Relaxed crystal structures

(SF3)(BF4) (R3m), relaxed in HSE06+D3:
{"group": "R3m", "cell": {"a": 6.032, "c": 12.77}, "sites": [["B", "3a", 0, 0, 0], ["S", "3a", 0, 0, 0.3841], ["F", "3a", 0, 0, 0.1073], ["F", "9b", 0.1252, 0.8748, 0.4448], ["F", "9b", 0.1261, 0.8739, 0.9612]]}

SiS2F12 (R-3m), relaxed in HSE06+D3:
{"group": "R-3m", "cell": {"a": 6.066, "c": 22.172}, "sites": [["Si", "3a", 0, 0, 0], ["S", "6c", 0, 0, 0.2458], ["F", "18h", 0.2622, 0.1311, 0.0442], ["F", "18h", 0.9148, 0.4574, 0.1239]]}

SiSF8 (Cmm2), relaxed in HSE06+D3:
{"group": "Cmm2", "cell": {"a": 6.923, "b": 6.742, "c": 7.063}, "sites": [["Si", "2a", 0, 0, 0], ["S", "2b", 0, 0.5, 0.4317], ["F", "4d", 0.1855, 0, 0.1252], ["F", "4e", 0, 0.1902, 0.8752], ["F", "4d", 0.3287, 0, 0.5719], ["F", "4e", 0, 0.2543, 0.4443]]}

(SF3)(BF4) (P63mc), relaxed in HSE06+D3:
{"group": "P6_3mc", "cell": {"a": 6.009, "c": 9.464}, "sites": [["S", "2b", "1/3", "2/3", 0], ["B", "2b", "1/3", "2/3", 0.43], ["F", "2b", "1/3", "2/3", 0.5748], ["F", "6c", 0.2074, 0.7926, 0.0816], ["F", "6c", 0.4598, 0.5402, 0.3773]]}

(SOF3)(BF4) (P3m1), relaxed in HSE06+D3:
{"group": "P3m1", "cell": {"a": 6.721, "c": 4.871}, "sites": [["S", "1b", "1/3", "2/3", 0], ["O", "1b", "1/3", "2/3", 0.7184], ["B", "1c", "2/3", "1/3", 0.9435], ["F", "1c", "2/3", "1/3", 0.2267], ["F", "3d", 0.2208, 0.7792, 0.1408], ["F", "3d", 0.5534, 0.4466, 0.8449]]}

(SF3)(BF4) (Cc), relaxed in HSE06+D3:
{"group": "Cc", "cell": {"a": 8.309, "b": 8.001, "c": 8.163, "beta": 95.84}, "sites": [["S", "4a", 0, 0.7513, 0], ["B", "4a", 0.115, 0.1588, 1.1123], ["F", "4a", 0.0325, 0.7256, 0.7033], ["F", "4a", 0.1837, 0.7569, 0.0092], ["F", "4a", -0.0166, 0.5627, -0.0161], ["F", "4a", 0.2154, 0.9398, 0.716], ["F", "4a", -0.0087, 0.2391, 0.6848], ["F", "4a", 0.2052, 0.2482, 1.0044], ["F", "4a", 0.0009, 0.059, 1.0189]]}

(SF3)(BF4) (P21/m), relaxed in HSE06+D3:
{"group": "P2_1/m", "cell": {"a": 5.548, "b": 6.326, "c": 7.096, "beta": 102.76}, "sites": [["S", "2e", 0.6707, 0.25, 0.757], ["B", "2e", 1.0343, 0.25, 0.1925], ["F", "2e", 0.6029, 0.25, 0.5363], ["F", "4f", 0.4984, 0.0723, 0.7851], ["F", "2e", 0.7789, 0.25, 0.1078], ["F", "2e", 0.1658, 0.25, 0.049], ["F", "4f", 0.0907, 0.0696, 0.3091]]}

(SF3)(BF4) (Cmc21), relaxed in HSE06+D3:
{"group": "Cmc2_1", "cell": {"a": 6.062, "b": 10.164, "c": 9.237}, "sites": [["B", "4a", 0, 0.2419, 0], ["S", "4a", 0, 0.4167, 0.4225], ["F", "4a", 0, 0.2412, 0.8516], ["F", "4a", 0, 0.2839, 0.3471], ["F", "4a", 0, 0.3726, 0.0515], ["F", "8b", 0.1863, 0.4783, 0.3353], ["F", "8b", 0.1882, 0.1779, 0.0543]]}
